Relaxed structures: Pm-3m TmAu(111) on P-3m1 BaMg2Sb2(0001)

1 cell of TmAu(111) on 1 of BaMg2Sb2(0001), with [1-10] along [11-20]; the film is strained by −3.8% and −3.8% in the plane and +4.3% along its normal. The learned potential PET-MAD placed the film on the substrate, for up to three pairs of terminations. DFT then relaxed up to 6 Å on each side of the interface, with the rest of the substrate held and the rest of the film rigid, and the same atoms of each slab alone.

The interface (6 Au, 3 Ba, 6 Mg, 6 Sb and 6 Tm atoms), relaxed in r2SCAN+rVV10:
27
Lattice="4.7759 0 0 -2.3879 4.136 0 0 0 50.4" pbc="T T F"
Mg 2.384 1.381 7.521
Sb -0.002 2.758 8.054
Ba 0.001 0.003 10.359
Sb 2.388 1.379 12.541
Mg 0 2.757 13.419
Mg 2.388 1.379 15.437
Sb 0 2.757 16.314
Ba 0 0 18.502
Sb 2.388 1.379 20.69
Mg 0 2.757 21.568
Mg 2.388 1.379 23.586
Sb 0 2.757 24.463
Ba 4.766 0.004 26.652
Sb 2.372 1.385 28.831
Mg -0.015 2.763 29.907
Au -2.371 4.121 31.205
Tm 2.392 1.371 31.919
Au 0 2.752 33.064
Tm 2.391 4.128 34.09
Au 2.402 1.364 35.11
Tm 0.003 2.749 36.212
Au -2.378 4.125 37.093
Tm 2.397 1.367 38.28
Au 0.008 2.746 39.584
Tm -2.38 4.126 40.474
Au 2.395 1.369 41.55
Tm 0.006 2.748 42.653

The strained slab of Pm-3m TmAu(111) alone (6 Au and 6 Tm atoms), relaxed in r2SCAN+rVV10:
12
Lattice="4.7759 0 0 -2.3879 4.136 0 0 0 25.6" pbc="T T F"
Au 2.378 4.132 7.3
Tm 2.376 1.377 7.902
Au -0.018 2.759 9.18
Tm 4.757 0.002 10.098
Au 2.373 1.378 11.031
Tm -0.019 2.759 12.257
Au 2.379 4.132 13.128
Tm 2.378 1.375 14.315
Au -0.011 2.754 15.62
Tm 2.377 4.134 16.509
Au 2.376 1.377 17.585
Tm -0.013 2.755 18.688

The interface (6 Au, 3 Ba, 6 Mg, 6 Sb and 6 Tm atoms), relaxed in r2SCAN+rVV10:
27
Lattice="4.7759 0 0 -2.3879 4.136 0 0 0 50.4" pbc="T T F"
Mg 2.384 1.381 7.161
Sb -0.002 2.758 7.694
Ba 0.001 0.003 9.999
Sb 2.388 1.379 12.181
Mg 0 2.757 13.059
Mg 2.388 1.379 15.077
Sb 0 2.757 15.954
Ba 0 0 18.142
Sb 2.388 1.379 20.33
Mg 0 2.757 21.208
Mg 2.388 1.379 23.226
Sb 0 2.757 24.103
Ba 2.387 4.134 26.311
Sb 2.387 1.374 28.53
Mg -0.002 2.752 29.535
Tm 2.386 1.372 31.539
Au -0.003 2.75 32.404
Tm 2.389 4.127 33.647
Au 2.391 1.368 34.628
Tm 0.007 2.744 35.739
Au -2.377 4.12 36.82
Tm 2.402 1.361 37.782
Au 0.014 2.741 39.143
Tm -2.376 4.119 40.009
Au 2.399 1.362 40.933
Tm 0.014 2.743 42.294
Au -2.374 4.122 42.974

The strained slab of Pm-3m TmAu(111) alone (6 Au and 6 Tm atoms), relaxed in r2SCAN+rVV10:
12
Lattice="4.7759 0 0 -2.3879 4.136 0 0 0 25.6" pbc="T T F"
Tm 2.361 1.386 7.286
Au -0.023 2.763 8.214
Tm 4.75 0.007 9.338
Au 2.367 1.383 10.311
Tm -0.011 2.756 11.445
Au 2.386 4.129 12.497
Tm 2.393 1.368 13.483
Au 0.005 2.748 14.845
Tm 2.392 4.126 15.71
Au 2.39 1.368 16.634
Tm 0.005 2.749 17.995
Au -2.383 4.129 18.675
